Relaxed structures from a DFT study of interstitial H in amorphous In-Ga oxide (In:Ga = 1:5)

They can include metastable forms and reference structures, such as a clean host or a free molecule. Learned potentials proposed many of the starting structures, and made any amorphous part.

A periodic cell (Ga60HIn12O108, charge +1), relaxed in r2SCAN:
181
Lattice="12.9709 0 0 0 12.9709 0 0 0 12.9709" pbc="T T T"
O 8.385 0.274 0.055
O 5.854 1.787 0.072
O 7.537 8.251 0.147
O 5.806 10.947 0.08
O 9.177 10.681 0.235
Ga 6.527 12.859 0.198
O 2.408 7.621 0.35
Ga 3.994 1.247 0.366
Ga 0.256 3.033 0.366
O 6.266 5.298 0.379
O 12.844 6.219 0.358
Ga 11.829 7.74 0.365
O 12.728 9.349 0.38
Ga 9.07 1.958 0.6
Ga 4.689 6.268 0.554
O 0.091 11.826 0.55
O 10.239 5.453 0.69
O 2.944 12.802 0.733
Ga 1.197 0.295 0.809
O 1.681 4.2 0.78
O 7.996 3.37 1.067
In 5.925 3.438 1.487
O 11.958 3.649 1.563
Ga 4.985 11.003 1.73
O 0.438 1.615 1.846
O 5.524 12.785 1.835
O 3.872 2.331 1.905
Ga 11.893 5.485 1.928
Ga 0.015 10.493 1.952
Ga 9.572 10.714 2.014
O 4.313 4.967 2.134
O 5.002 7.454 2.059
O 9.908 1.764 2.241
Ga 2.795 3.812 2.222
In 8.926 4.848 2.191
O 11.29 7.479 2.152
In 2.739 8.248 2.32
In 7.016 8.303 2.252
O 3.458 10.223 2.441
Ga 11.764 2.101 2.625
O 11.282 10.743 2.675
O 8.294 6.738 2.792
O 6.265 10.194 2.82
O 0.883 9.071 2.869
O 8.923 9.232 2.857
O 8.706 12.061 2.991
O 0.377 6.052 3.063
O 0.995 11.752 3.056
O 6.272 2.438 3.273
O 11.48 0.42 3.544
In 4.877 0.953 3.498
O 10.635 5.266 3.494
Ga 9.839 7.672 3.542
Ga 4.766 6.335 3.618
Ga 12.746 7.759 3.611
Ga 9.646 0.538 3.736
O 3.011 6.873 3.823
Ga 2.545 11.105 3.818
Ga 7.274 11.27 3.908
O 2.128 3.957 3.97
O 7.841 4.523 4.022
Ga 0.114 12.918 4.197
O 12.098 2.855 4.322
O 3.573 12.507 4.35
Ga 1.577 5.764 4.54
O 6.251 7.478 4.522
O 11.301 8.465 4.512
O 1.325 1.228 4.582
Ga 7.297 2.942 4.668
O 6.337 12.682 4.664
In 10.948 10.488 4.751
O 8.735 1.705 4.86
Ga 11.301 4.378 4.924
Ga 7.576 6.157 4.858
O 3.934 2.103 5.044
O 5.061 5.17 5.024
Ga 0.842 2.937 5.123
O 0.722 7.293 5.233
O 9.12 7.149 5.279
O 7.801 10.286 5.369
Ga 3.85 3.846 5.49
O 2.177 10.345 5.49
O 12.445 11.778 5.549
O 9.772 12.324 5.604
Ga 2.853 0.708 5.689
O 0.041 4.761 5.685
O 2.6 5.208 6.167
In 6.664 8.804 6.302
Ga 5.726 12.179 6.322
Ga 8.076 0.991 6.442
O 6.723 2.325 6.354
O 10.369 4.253 6.56
O 7.747 5.521 6.639
Ga 1.378 8.193 6.627
O 10.302 9.915 6.641
O 5.201 10.406 6.596
O 3.208 8.175 6.787
Ga 3.464 9.991 6.804
O 1.686 12.791 6.797
O 1.624 2.59 6.855
Ga 9.544 6.093 6.866
Ga 8.74 11.003 6.917
Ga 0.837 11.147 6.872
Ga 11.143 12.66 6.893
O 4.317 0.17 6.972
In 4.237 6.318 6.986
O 11.309 6.787 6.995
O 0.051 9.42 6.987
O 11.706 1.47 7.062
O 7.355 12.456 7.223
Ga 12.784 5.734 7.263
Ga 11.369 8.598 7.313
O 4.448 3.874 7.35
O 5.866 7.408 7.612
Ga 10.52 2.743 7.66
O 9.044 1.572 7.899
Ga 5.928 2.962 7.924
O 0.906 7.043 8.044
O 7.771 9.767 7.963
In 0.634 1.051 8.088
O 12.532 12.014 8.098
In 2.339 4.074 8.152
O 2.305 10.502 8.169
O 9.881 11.976 8.27
O 0.097 4.528 8.616
In 7.181 6.122 8.615
O 9.179 6.696 8.658
Ga 4.032 0.364 8.772
O 7.194 3.987 8.827
H 4.994 11.073 8.754
O 3.361 5.815 8.878
O 5.255 1.703 9.161
O 11.139 8.787 9.163
Ga 8.905 0.298 9.4
O 2.374 0.68 9.436
In 11.462 10.862 9.43
O 4.593 11.646 9.422
O 10.367 3.145 9.479
Ga 2.008 6.826 9.524
Ga 7.743 10.076 9.729
O 12.944 1.752 9.906
Ga 8.53 3.248 9.89
Ga 2.187 10.243 9.973
Ga 10.159 7.466 10.117
O 2.319 3.541 10.158
O 7.775 1.623 10.342
O 2.496 8.396 10.282
Ga 12.641 5.002 10.356
O 8.279 11.718 10.418
O 0.489 10.657 10.503
O 6.626 6.514 10.617
O 8.596 8.69 10.648
O 6.12 9.683 10.565
O 10.316 0.461 10.667
O 10.99 5.81 10.664
Ga 1.754 1.828 10.779
Ga 11.346 2.068 10.814
Ga 5.964 1.748 10.947
O 1.086 6.056 10.931
O 5.593 3.676 11.069
Ga 3.751 3.889 11.289
O 8.55 4.492 11.265
Ga 5.09 11.118 11.287
O 10.96 10.995 11.422
Ga 6.506 8.123 11.548
O 3.34 10.397 11.515
O 5.63 12.915 11.476
Ga 6.822 4.98 11.636
O 12.3 3.744 11.68
O 3.465 2.096 11.801
Ga 3.285 8.556 11.947
Ga 9.474 12.113 11.862
Ga 10.346 4.578 12.072
O 10.561 8.02 12.061
Ga 12.641 10.716 12.127
O 10.208 2.626 12.283
O 3.488 5.41 12.301
O 0.831 1.521 12.356
O 4.878 7.814 12.365
Ga 9.081 8.991 12.449
Ga 1.628 5.904 12.761

A periodic cell (Ga60HIn12O108, charge +1), relaxed in HSE06:
181
Lattice="12.9709 0 0 0 12.9709 0 0 0 12.9709" pbc="T T T"
O 8.373 0.281 0.051
O 5.842 1.796 0.072
O 7.533 8.267 0.137
O 5.792 10.972 0.08
O 9.201 10.685 0.235
Ga 6.514 12.874 0.199
Ga 3.983 1.264 0.365
Ga 0.259 3.03 0.368
O 6.258 5.266 0.359
O 12.847 6.225 0.371
O 2.419 7.623 0.353
Ga 11.811 7.728 0.372
O 12.682 9.349 0.392
Ga 9.078 1.957 0.604
Ga 4.698 6.251 0.558
O 0.116 11.806 0.552
O 10.238 5.435 0.693
O 2.939 12.819 0.719
Ga 1.192 0.295 0.787
O 1.678 4.202 0.791
O 8.008 3.354 1.121
In 5.934 3.428 1.49
O 11.965 3.637 1.562
Ga 4.994 11.009 1.738
O 0.429 1.596 1.834
O 5.52 12.791 1.842
O 3.871 2.335 1.907
Ga 11.892 5.469 1.931
Ga 0.005 10.491 1.96
Ga 9.576 10.714 2.018
O 4.327 4.962 2.133
O 5.026 7.44 2.057
O 9.936 1.715 2.222
Ga 2.805 3.82 2.223
In 8.928 4.859 2.199
O 11.28 7.458 2.155
In 7.024 8.299 2.237
In 2.741 8.257 2.314
O 3.472 10.22 2.458
Ga 11.773 2.094 2.631
O 11.278 10.76 2.691
O 8.29 6.74 2.787
O 0.882 9.058 2.844
O 8.923 9.223 2.83
O 6.28 10.187 2.803
O 8.706 12.047 3.002
O 0.362 6.044 3.075
O 0.985 11.732 3.081
O 6.246 2.449 3.286
In 4.87 0.956 3.501
O 10.636 5.222 3.48
Ga 9.842 7.684 3.53
O 11.485 0.435 3.586
Ga 4.771 6.341 3.619
Ga 12.749 7.755 3.604
Ga 9.651 0.524 3.73
O 3.011 6.871 3.79
Ga 2.547 11.107 3.823
Ga 7.271 11.258 3.911
O 2.134 3.963 3.969
O 7.835 4.526 4.026
Ga 0.12 12.915 4.21
O 12.121 2.863 4.32
O 3.561 12.521 4.339
Ga 1.58 5.769 4.536
O 6.263 7.476 4.54
O 11.31 8.484 4.484
O 1.323 1.225 4.599
Ga 7.3 2.94 4.66
O 6.311 12.656 4.652
O 8.715 1.677 4.846
In 10.98 10.491 4.768
Ga 11.314 4.375 4.922
Ga 7.595 6.163 4.857
O 5.042 5.186 5.03
O 3.926 2.107 5.052
Ga 0.856 2.943 5.122
O 0.738 7.306 5.218
O 9.162 7.114 5.251
O 7.783 10.272 5.373
Ga 3.85 3.852 5.493
O 2.185 10.36 5.5
O 12.454 11.781 5.567
O 9.787 12.297 5.61
Ga 2.854 0.702 5.69
O 0.041 4.774 5.687
O 2.599 5.21 6.164
In 6.639 8.811 6.313
Ga 5.726 12.171 6.319
Ga 8.071 0.998 6.444
O 6.736 2.342 6.356
O 10.385 4.252 6.56
O 7.771 5.547 6.642
Ga 1.375 8.192 6.624
O 10.3 9.896 6.635
O 5.19 10.404 6.603
O 3.203 8.175 6.779
Ga 3.457 9.987 6.812
O 1.691 12.799 6.813
O 1.604 2.606 6.865
Ga 9.563 6.1 6.862
Ga 8.745 10.994 6.905
Ga 0.844 11.152 6.886
Ga 11.143 12.654 6.903
O 4.319 0.161 6.97
In 4.225 6.32 6.989
O 11.319 6.8 7.008
O 0.059 9.424 6.989
O 11.703 1.459 7.077
O 7.36 12.454 7.197
O 4.444 3.88 7.349
Ga 12.786 5.736 7.265
Ga 11.379 8.607 7.333
O 5.866 7.389 7.601
Ga 10.521 2.741 7.657
O 9.052 1.563 7.89
Ga 5.926 2.974 7.921
O 0.903 7.05 8.04
O 7.76 9.778 7.961
In 0.631 1.056 8.088
In 2.338 4.076 8.149
O 12.533 12.009 8.108
O 2.31 10.496 8.183
O 9.887 11.967 8.272
O 0.104 4.551 8.629
In 7.198 6.133 8.605
O 9.188 6.708 8.657
Ga 4.027 0.372 8.764
O 7.194 4.001 8.821
H 4.978 11.088 8.757
O 3.34 5.818 8.863
O 5.253 1.708 9.148
O 11.144 8.8 9.175
Ga 8.915 0.298 9.396
O 2.375 0.704 9.428
In 11.469 10.868 9.439
O 4.598 11.665 9.426
O 10.356 3.142 9.472
Ga 1.99 6.818 9.525
Ga 7.744 10.083 9.726
O 12.939 1.751 9.902
Ga 8.524 3.249 9.885
Ga 2.177 10.22 9.982
O 2.328 3.542 10.146
Ga 10.159 7.474 10.121
O 7.767 1.626 10.318
O 2.488 8.38 10.289
Ga 12.631 5.005 10.366
O 8.285 11.722 10.412
O 0.487 10.637 10.519
O 6.644 6.519 10.606
O 8.604 8.707 10.644
O 6.129 9.692 10.576
O 10.304 0.476 10.672
O 10.982 5.81 10.671
Ga 1.748 1.839 10.772
Ga 11.341 2.076 10.809
Ga 5.964 1.747 10.929
O 1.082 6.05 10.939
O 5.583 3.671 11.052
Ga 3.745 3.889 11.29
O 8.535 4.477 11.269
Ga 5.088 11.127 11.288
O 10.968 11.028 11.418
Ga 6.506 8.123 11.543
O 3.351 10.375 11.501
O 5.626 12.927 11.477
Ga 6.808 4.977 11.613
O 12.293 3.739 11.676
O 3.447 2.111 11.809
Ga 3.296 8.539 11.941
Ga 9.466 12.123 11.86
Ga 10.333 4.575 12.071
O 10.546 8.016 12.067
Ga 12.631 10.708 12.136
O 0.826 1.528 12.348
O 10.198 2.632 12.279
O 3.483 5.401 12.312
O 4.883 7.789 12.354
Ga 9.077 9.003 12.444
Ga 1.626 5.905 12.77

A periodic cell (Ga60HIn12O108, net moment 1 μB), relaxed in r2SCAN:
181
Lattice="12.9709 0 0 0 12.9709 0 0 0 12.9709" pbc="T T T"
O 8.408 0.272 0.037
O 5.844 1.764 0.047
O 7.525 8.253 0.135
O 5.828 10.969 0.088
O 9.204 10.684 0.217
Ga 6.544 12.836 0.173
Ga 0.235 3.065 0.347
O 12.838 6.23 0.328
Ga 11.856 7.777 0.334
Ga 3.99 1.259 0.356
O 6.262 5.272 0.365
O 2.425 7.569 0.382
O 12.779 9.371 0.356
Ga 9.087 1.952 0.582
Ga 4.687 6.255 0.558
O 0.101 11.854 0.569
O 10.22 5.457 0.666
O 2.936 12.829 0.735
Ga 1.195 0.332 0.8
O 1.668 4.212 0.779
O 7.996 3.348 1.057
In 5.925 3.419 1.474
O 11.94 3.666 1.55
Ga 4.991 11.01 1.729
O 0.451 1.65 1.843
O 5.531 12.794 1.838
O 3.876 2.344 1.894
Ga 11.884 5.509 1.898
Ga 0.032 10.506 1.95
Ga 9.582 10.716 2.005
O 4.319 4.965 2.136
O 5.009 7.448 2.063
O 11.302 7.486 2.113
O 9.918 1.762 2.228
Ga 2.792 3.821 2.214
In 8.922 4.838 2.171
In 7.014 8.305 2.243
In 2.759 8.257 2.326
O 3.474 10.228 2.46
Ga 11.768 2.116 2.618
O 11.292 10.743 2.675
O 8.292 6.73 2.771
O 8.931 9.216 2.81
O 6.277 10.202 2.82
O 0.89 9.068 2.859
O 8.711 12.061 2.98
O 0.372 6.048 3.052
O 1.008 11.741 3.08
O 6.255 2.449 3.277
O 11.496 0.436 3.532
In 4.882 0.947 3.507
O 10.63 5.286 3.472
Ga 9.842 7.66 3.51
Ga 4.77 6.321 3.622
Ga 12.754 7.756 3.599
Ga 9.659 0.533 3.736
O 3.013 6.861 3.812
Ga 2.559 11.086 3.853
Ga 7.274 11.284 3.915
O 2.136 3.957 3.967
O 7.84 4.516 4.01
Ga 0.128 12.928 4.197
O 12.101 2.881 4.309
O 3.577 12.511 4.356
Ga 1.579 5.768 4.535
O 6.257 7.455 4.507
O 11.296 8.451 4.476
O 1.336 1.239 4.585
Ga 7.288 2.942 4.673
O 6.36 12.706 4.69
O 8.729 1.709 4.843
Ga 7.589 6.148 4.847
In 10.981 10.471 4.759
Ga 11.306 4.408 4.91
O 5.048 5.154 5.037
O 3.95 2.085 5.085
Ga 0.842 2.949 5.115
O 0.724 7.298 5.23
O 9.129 7.139 5.257
O 7.831 10.277 5.348
Ga 3.832 3.835 5.517
O 2.19 10.326 5.509
O 12.434 11.806 5.546
O 9.764 12.342 5.587
Ga 2.867 0.689 5.711
O 0.035 4.791 5.673
O 2.589 5.206 6.168
In 6.652 8.807 6.265
O 5.188 10.378 6.336
Ga 5.721 12.153 6.34
Ga 8.067 0.961 6.41
O 6.712 2.307 6.352
O 10.351 4.261 6.529
O 7.759 5.517 6.629
Ga 1.397 8.296 6.565
O 10.264 9.889 6.614
O 3.232 8.17 6.691
O 1.595 2.639 6.848
O 1.671 12.806 6.793
Ga 9.553 6.103 6.856
O 12.951 9.449 6.856
Ga 3.513 9.989 6.884
Ga 8.734 10.986 6.919
Ga 0.845 11.15 6.873
Ga 11.134 12.669 6.88
O 4.292 0.069 7.039
O 11.686 1.487 7.031
In 4.218 6.332 6.975
O 11.31 6.803 7.002
Ga 12.842 5.818 7.229
O 7.356 12.438 7.23
Ga 11.361 8.613 7.318
O 4.419 3.85 7.379
Ga 10.489 2.752 7.625
O 5.874 7.399 7.586
O 9.035 1.559 7.868
Ga 5.889 2.903 7.93
O 0.923 7.156 8.015
O 7.733 9.767 7.957
In 0.606 1.098 8.054
O 2.187 10.388 8.11
O 12.533 12.043 8.085
In 2.321 4.097 8.183
O 9.894 11.965 8.25
O 0.125 4.62 8.606
In 7.176 6.111 8.596
O 9.169 6.721 8.641
H 4.65 9.327 8.621
O 7.159 3.97 8.804
Ga 3.966 0.249 8.857
O 3.337 5.861 8.863
O 5.239 1.614 9.154
O 11.154 8.82 9.166
O 2.324 0.884 9.339
Ga 8.907 0.285 9.374
O 10.34 3.163 9.445
In 11.533 10.891 9.447
Ga 2.034 6.963 9.496
Ga 7.689 10.09 9.725
O 4.002 11.582 9.716
O 12.899 1.811 9.879
Ga 8.508 3.25 9.861
Ga 2.413 10.459 9.995
Ga 10.148 7.5 10.102
O 2.267 3.624 10.212
O 7.78 1.619 10.316
O 2.614 8.508 10.25
Ga 12.671 5.084 10.351
O 8.317 11.703 10.402
O 0.625 10.768 10.497
O 10.315 0.469 10.64
O 10.989 5.846 10.636
O 6.627 6.514 10.601
O 8.58 8.707 10.636
O 6.083 9.706 10.59
Ga 1.701 1.889 10.761
Ga 11.316 2.09 10.783
Ga 5.969 1.714 10.918
O 1.099 6.178 10.914
O 5.59 3.655 11.047
O 8.543 4.49 11.243
Ga 3.751 3.877 11.295
Ga 4.98 11.125 11.32
O 11.046 11.034 11.434
O 5.719 12.876 11.418
Ga 6.48 8.127 11.54
Ga 6.81 4.974 11.616
O 12.302 3.813 11.664
O 3.442 2.085 11.783
O 3.301 10.36 11.831
Ga 9.511 12.106 11.843
Ga 10.355 4.603 12.038
O 10.563 8.046 12.049
Ga 3.269 8.54 11.982
Ga 12.757 10.757 12.105
O 0.792 1.545 12.34
O 10.224 2.642 12.267
O 3.491 5.383 12.312
O 4.874 7.768 12.36
Ga 9.068 8.993 12.44
Ga 1.632 5.907 12.745

A periodic cell (Ga60HIn12O108, net moment 1 μB), relaxed in HSE06:
181
Lattice="12.9709 0 0 0 12.9709 0 0 0 12.9709" pbc="T T T"
O 8.398 0.279 0.034
O 5.834 1.773 0.049
O 7.521 8.268 0.125
O 5.819 10.995 0.088
O 9.228 10.688 0.214
Ga 6.533 12.852 0.174
O 6.252 5.24 0.345
O 12.84 6.237 0.34
Ga 11.84 7.769 0.341
Ga 3.981 1.277 0.355
Ga 0.237 3.064 0.353
O 2.435 7.571 0.386
O 12.739 9.375 0.36
Ga 9.094 1.951 0.588
Ga 4.696 6.24 0.561
O 0.122 11.84 0.564
O 10.22 5.441 0.669
O 2.931 12.849 0.729
Ga 1.19 0.333 0.782
O 1.665 4.216 0.791
O 8.008 3.335 1.11
In 5.933 3.409 1.476
O 11.946 3.658 1.553
Ga 5.002 11.016 1.733
O 0.436 1.634 1.831
O 5.529 12.8 1.846
O 3.877 2.353 1.894
Ga 11.883 5.498 1.902
Ga 0.019 10.507 1.95
Ga 9.584 10.717 2.007
O 4.332 4.964 2.136
O 5.033 7.436 2.059
O 11.292 7.471 2.116
O 9.942 1.718 2.214
Ga 2.803 3.832 2.216
In 8.925 4.85 2.18
In 7.022 8.302 2.23
In 2.759 8.266 2.319
O 3.486 10.226 2.47
Ga 11.775 2.112 2.626
O 11.287 10.761 2.685
O 8.292 6.734 2.766
O 0.888 9.061 2.831
O 8.931 9.21 2.786
O 6.289 10.195 2.805
O 8.71 12.049 2.99
O 0.36 6.047 3.063
O 0.996 11.732 3.091
O 6.231 2.46 3.29
In 4.877 0.951 3.51
O 10.632 5.25 3.462
Ga 9.846 7.673 3.5
O 11.5 0.453 3.575
Ga 4.775 6.327 3.621
Ga 12.759 7.758 3.592
Ga 9.663 0.518 3.734
O 3.015 6.863 3.783
Ga 2.558 11.097 3.842
Ga 7.27 11.273 3.917
O 2.139 3.967 3.964
O 7.837 4.518 4.013
Ga 0.133 12.927 4.209
O 12.123 2.891 4.31
O 3.565 12.525 4.343
Ga 1.582 5.777 4.533
O 6.27 7.454 4.521
O 11.304 8.474 4.45
O 1.335 1.238 4.598
Ga 7.291 2.94 4.665
O 6.332 12.68 4.682
O 8.709 1.682 4.833
Ga 7.605 6.154 4.847
In 11.004 10.479 4.77
Ga 11.32 4.408 4.909
O 5.032 5.17 5.041
O 3.94 2.09 5.09
Ga 0.857 2.955 5.113
O 9.167 7.109 5.232
O 0.741 7.317 5.212
O 7.81 10.267 5.353
Ga 3.835 3.842 5.521
O 2.19 10.347 5.5
O 12.444 11.805 5.559
O 9.782 12.316 5.587
Ga 2.868 0.684 5.71
O 0.037 4.809 5.675
O 2.59 5.21 6.163
In 6.632 8.813 6.277
Ga 5.721 12.144 6.342
Ga 8.058 0.972 6.417
O 6.72 2.323 6.354
O 5.182 10.374 6.375
O 10.371 4.26 6.531
O 7.785 5.535 6.63
Ga 1.389 8.285 6.574
O 10.264 9.876 6.606
O 3.222 8.177 6.688
O 1.671 12.817 6.803
O 1.572 2.658 6.858
Ga 9.57 6.107 6.853
O 12.961 9.451 6.87
Ga 3.493 9.995 6.858
Ga 8.739 10.98 6.908
Ga 0.852 11.156 6.885
Ga 11.135 12.663 6.888
O 4.292 0.058 7.038
O 11.683 1.476 7.047
In 4.204 6.341 6.974
O 11.318 6.813 7.01
Ga 12.835 5.811 7.24
O 7.362 12.437 7.207
Ga 11.368 8.621 7.329
O 4.413 3.853 7.379
Ga 10.493 2.749 7.625
O 5.878 7.373 7.568
O 9.043 1.553 7.861
Ga 5.882 2.912 7.93
O 0.918 7.15 8.016
O 7.728 9.777 7.955
In 0.604 1.105 8.055
O 2.2 10.391 8.109
O 12.535 12.039 8.091
In 2.32 4.102 8.178
O 9.899 11.959 8.25
O 0.126 4.633 8.621
In 7.192 6.117 8.585
O 9.177 6.727 8.64
H 4.666 9.226 8.704
O 7.156 3.979 8.799
O 3.318 5.867 8.847
Ga 3.954 0.249 8.852
O 5.232 1.613 9.141
O 11.158 8.83 9.172
O 2.319 0.894 9.335
Ga 8.917 0.285 9.37
O 10.329 3.159 9.439
Ga 2.02 6.956 9.501
In 11.546 10.89 9.451
Ga 7.693 10.094 9.723
O 3.99 11.592 9.728
O 12.893 1.808 9.879
Ga 8.502 3.249 9.856
Ga 2.416 10.45 9.997
Ga 10.149 7.506 10.104
O 2.28 3.621 10.195
O 7.77 1.62 10.29
O 2.6 8.496 10.257
Ga 12.662 5.086 10.363
O 8.321 11.708 10.395
O 0.629 10.751 10.505
O 10.301 0.485 10.646
O 10.981 5.847 10.645
O 6.646 6.517 10.59
O 8.59 8.72 10.632
O 6.096 9.714 10.601
Ga 1.696 1.898 10.754
Ga 11.31 2.097 10.78
Ga 5.966 1.713 10.899
O 1.097 6.167 10.922
O 5.58 3.65 11.029
O 8.53 4.473 11.246
Ga 3.746 3.878 11.294
Ga 4.98 11.133 11.319
O 11.054 11.064 11.422
O 5.71 12.89 11.421
Ga 6.479 8.125 11.536
Ga 6.798 4.969 11.593
O 12.294 3.81 11.665
O 3.428 2.099 11.788
O 3.316 10.34 11.821
Ga 9.504 12.115 11.839
Ga 10.344 4.599 12.039
Ga 3.278 8.526 11.976
O 10.55 8.042 12.055
Ga 12.751 10.75 12.106
O 0.793 1.556 12.335
O 10.217 2.646 12.266
O 3.486 5.374 12.324
O 4.877 7.742 12.347
Ga 9.064 9.003 12.434
Ga 1.63 5.91 12.756

A periodic cell (Ga60HIn12O108, charge -1), relaxed in r2SCAN:
181
Lattice="12.9709 0 0 0 12.9709 0 0 0 12.9709" pbc="T T T"
O 8.389 0.275 0.041
O 5.822 1.753 0.049
O 7.523 8.274 0.138
O 5.802 10.977 0.1
Ga 6.523 12.829 0.181
Ga 0.231 3.072 0.313
O 12.839 6.221 0.298
Ga 11.873 7.778 0.315
O 12.8 9.374 0.346
O 9.253 10.693 0.296
Ga 3.967 1.258 0.355
O 6.256 5.28 0.359
O 2.433 7.553 0.387
Ga 4.679 6.261 0.538
Ga 9.079 1.958 0.565
O 0.046 11.869 0.592
O 1.672 4.203 0.741
O 10.211 5.43 0.652
O 2.907 12.823 0.695
Ga 1.171 0.331 0.79
O 7.971 3.345 1.029
In 5.908 3.415 1.478
O 11.941 3.653 1.517
Ga 4.983 10.999 1.748
O 0.463 1.654 1.846
O 3.862 2.331 1.894
Ga 11.864 5.492 1.859
O 5.511 12.788 1.852
O 5.002 7.447 2.045
Ga 0.051 10.492 1.953
O 4.313 4.954 2.117
O 11.315 7.459 2.079
Ga 9.635 10.695 2.106
O 9.905 1.792 2.214
Ga 2.779 3.81 2.193
In 8.907 4.812 2.166
In 2.78 8.251 2.322
In 7.02 8.292 2.252
O 3.464 10.224 2.484
Ga 11.762 2.12 2.595
O 8.312 6.715 2.71
O 0.883 9.02 2.836
O 8.934 9.183 2.821
O 6.283 10.197 2.823
O 11.349 10.655 2.775
O 0.388 5.985 3.012
O 8.726 12.063 3.007
O 1.017 11.738 3.064
O 6.251 2.428 3.272
O 11.479 0.424 3.469
In 4.886 0.921 3.531
O 10.627 5.251 3.45
Ga 9.822 7.617 3.495
Ga 12.774 7.669 3.542
Ga 4.783 6.307 3.608
Ga 9.652 0.556 3.739
O 3.019 6.834 3.789
O 2.128 3.936 3.94
Ga 2.541 11.046 3.909
Ga 7.272 11.289 3.921
O 7.776 4.523 3.982
Ga 0.12 12.947 4.144
O 12.105 2.864 4.298
O 3.564 12.48 4.379
Ga 1.596 5.737 4.508
O 6.266 7.435 4.47
O 11.315 8.266 4.469
O 1.335 1.221 4.609
Ga 7.274 2.938 4.681
O 6.344 12.684 4.72
O 8.743 1.773 4.811
Ga 11.314 4.396 4.902
Ga 7.559 6.116 4.896
In 11.389 10.248 4.878
O 5.058 5.139 5.025
O 3.935 2.083 5.061
Ga 0.849 2.942 5.108
O 9.114 7.098 5.244
O 0.755 7.275 5.226
O 1.924 10.242 5.423
O 7.799 10.278 5.351
Ga 3.856 3.82 5.53
O 0.043 4.803 5.637
O 12.401 11.924 5.555
Ga 2.89 0.674 5.727
O 9.623 12.522 5.717
O 2.594 5.18 6.145
Ga 1.522 8.516 6.332
In 6.596 8.843 6.251
Ga 8.15 0.892 6.376
O 6.738 2.268 6.351
O 5.119 10.374 6.444
Ga 5.698 12.118 6.388
O 10.363 4.262 6.516
O 7.804 5.447 6.642
O 3.336 8.204 6.567
O 10.26 9.895 6.575
O 12.854 9.495 6.681
O 1.583 2.648 6.847
O 1.729 12.799 6.84
Ga 9.581 6.103 6.853
Ga 8.732 10.992 6.891
Ga 0.934 11.144 6.884
Ga 11.122 12.686 6.879
O 4.339 0.178 7.047
O 11.682 1.501 7.047
In 4.192 6.346 6.95
O 11.319 6.834 7.03
Ga 12.957 5.993 7.103
O 7.34 12.43 7.273
O 4.422 3.835 7.384
Ga 11.361 8.635 7.383
O 5.922 7.327 7.495
Ga 10.475 2.762 7.621
Ga 3.887 9.633 7.653
O 9.017 1.578 7.889
Ga 5.898 2.868 7.909
O 0.987 7.354 7.898
In 0.604 1.098 8.039
O 7.761 9.755 7.957
O 2.17 10.293 8.127
O 12.556 12.037 8.068
In 2.303 4.123 8.173
O 9.91 11.958 8.273
O 0.182 4.788 8.536
In 7.19 6.096 8.583
O 9.171 6.751 8.631
O 7.137 3.958 8.816
O 3.298 5.912 8.835
Ga 3.95 0.28 8.852
H 4.598 9.149 8.917
O 5.233 1.631 9.181
O 11.167 8.866 9.206
O 2.31 0.915 9.337
Ga 8.903 0.284 9.375
O 10.339 3.186 9.442
Ga 1.97 7.021 9.434
In 11.515 10.966 9.466
Ga 7.704 10.102 9.718
O 3.947 11.623 9.731
O 12.892 1.857 9.849
Ga 8.502 3.244 9.847
Ga 2.355 10.481 10.027
Ga 10.134 7.528 10.11
O 2.265 3.64 10.2
O 7.79 1.619 10.342
Ga 12.657 5.113 10.294
O 2.443 8.53 10.327
O 8.325 11.713 10.419
O 0.594 10.874 10.525
O 10.329 0.464 10.642
O 10.978 5.871 10.622
O 6.645 6.527 10.594
O 6.129 9.748 10.637
O 8.597 8.73 10.654
Ga 1.682 1.911 10.753
Ga 11.312 2.098 10.77
Ga 5.979 1.715 10.926
O 1.087 6.188 10.878
O 5.588 3.655 11.069
O 8.542 4.492 11.228
Ga 3.748 3.878 11.286
Ga 4.968 11.132 11.311
O 5.721 12.873 11.414
Ga 6.488 8.143 11.54
O 11.011 11.022 11.452
O 12.293 3.836 11.622
Ga 6.812 4.983 11.612
O 3.402 2.104 11.799
O 3.301 10.359 11.831
Ga 9.498 12.109 11.873
Ga 10.356 4.609 12.01
Ga 3.249 8.537 11.977
O 10.558 8.055 12.062
Ga 12.72 10.776 12.123
O 0.744 1.537 12.318
O 10.226 2.643 12.258
O 3.489 5.391 12.29
O 4.866 7.77 12.329
Ga 9.076 9.023 12.471
Ga 1.629 5.909 12.703
